Relaxed surfaces of AsSiYS2Zr (P4/nmm)

Miller indices refer to the conventional cell with roughly a = 3.7 Å, c = 16.5 Å. A slab's termination, or an adsorbate's site, needn't be the most stable one. Unless it was free, the lattice is the bulk crystal's, which may come from another functional.

A (001) slab (2 As, 4 S, 2 Si, 2 Y and 2 Zr atoms), relaxed in r2SCAN with the first 4 atoms held:
12
Lattice="3.6957 0 0 0 3.6957 0 0 0 29.8092" pbc="T T F"
Zr 2.772 2.772 12.796
S 0.924 0.924 13.581
S 2.772 2.772 15.616
Y 0.924 0.924 16.468
S 2.772 2.772 7.55
Zr 0.924 0.924 8.473
Si 2.772 0.924 10.613
Si 0.924 2.772 10.613
As 2.772 0.924 18.895
As 0.924 2.772 18.895
Y 2.772 2.772 21.343
S 0.924 0.924 22.222

A (112) slab (10 As, 20 S, 10 Si, 10 Y and 10 Zr atoms), relaxed in r2SCAN:
60
Lattice="5.2265 0 0 0 17.3502 0 0 0 26.4454" pbc="T T F"
S 0 2.014 7.741
Y 2.613 1.258 7.86
S 2.613 10.1 7.886
As 1.208 15.785 8.062
As 4.019 15.785 8.062
Zr 0 9.466 8.161
S 0 12.157 8.325
Si 1.315 7.017 8.442
Si 3.911 7.017 8.442
Y 2.613 12.932 8.599
S 2.613 3.88 8.665
Zr 0 4.538 9.012
Y 0 0.321 10.124
Zr 2.613 8.767 10.318
S 2.613 1.099 10.466
As 1.383 14.995 10.474
As 3.843 14.995 10.474
S 0 9.551 10.601
Si 1.297 6.298 10.804
Si 3.93 6.298 10.804
S 2.613 11.525 10.953
S 0 3.039 11.078
Y 0 12.322 11.161
Zr 2.613 3.797 11.328
Zr 0 8.003 12.731
Y 2.613 16.833 12.693
S 0 0.291 12.907
S 2.613 8.804 12.945
Si 1.303 5.526 13.223
Si 3.924 5.526 13.223
As 1.219 14.201 13.223
As 4.007 14.201 13.223
S 2.613 2.248 13.5
S 0 10.761 13.539
Zr 0 3.049 13.715
Y 2.613 11.57 13.752
Zr 2.613 7.255 15.117
Y 0 16.081 15.285
S 0 8.013 15.367
S 2.613 16.878 15.493
Si 1.297 4.755 15.641
Si 3.93 4.755 15.641
S 0 1.501 15.844
S 2.613 9.953 15.979
As 1.383 13.407 15.972
As 3.843 13.407 15.972
Zr 2.613 2.286 16.128
Y 0 10.731 16.321
Zr 0 6.515 17.434
S 2.613 7.172 17.78
Y 2.613 15.471 17.847
Si 1.315 4.036 18.004
Si 3.911 4.036 18.004
S 0 16.246 18.12
Zr 0 1.587 18.284
As 1.208 12.617 18.384
As 4.019 12.617 18.384
S 2.613 0.953 18.559
Y 2.613 9.794 18.585
S 0 9.039 18.704

A (102) slab (8 As, 16 S, 8 Si, 8 Y and 8 Zr atoms), relaxed in r2SCAN:
48
Lattice="3.6957 0 0 0 18.1203 0 0 0 28.0648" pbc="T T F"
S 2.772 0.749 7.622
As 2.772 14.468 7.672
S 2.772 9.01 7.797
Si 2.772 5.464 8.304
Y 0.924 17.297 8.778
Y 2.772 11.555 8.862
Zr 0.924 7.678 9.135
Zr 2.772 2.846 9.182
As 0.924 14.049 9.276
Si 0.924 4.942 9.845
S 0.924 10.226 10.291
S 0.924 1.466 10.375
S 2.772 16.963 10.859
S 2.772 7.62 11.143
As 2.772 13.15 11.449
Si 2.772 4.166 11.638
Y 0.924 15.503 12.239
Zr 2.772 1.425 12.32
Y 2.772 10.188 12.346
Zr 0.924 6.159 12.491
As 0.924 12.558 13.008
Si 0.924 3.433 13.202
S 0.924 18.045 13.557
S 0.924 8.719 13.74
S 2.772 15.462 14.325
S 2.772 6.135 14.508
Si 2.772 2.627 14.863
As 2.772 11.623 15.057
Zr 2.772 18.022 15.573
Zr 0.924 4.636 15.744
Y 0.924 13.992 15.719
Y 2.772 8.678 15.825
Si 0.924 1.894 16.427
As 0.924 11.031 16.616
S 0.924 16.56 16.922
S 0.924 7.218 17.206
S 2.772 4.594 17.69
S 2.772 13.954 17.773
Si 2.772 1.118 18.219
As 2.772 10.132 18.789
Zr 0.924 3.214 18.883
Zr 2.772 16.503 18.93
Y 0.924 12.626 19.202
Y 2.772 6.883 19.286
Si 0.924 0.596 19.761
S 0.924 15.171 20.268
S 0.924 5.312 20.442
As 0.924 9.713 20.393
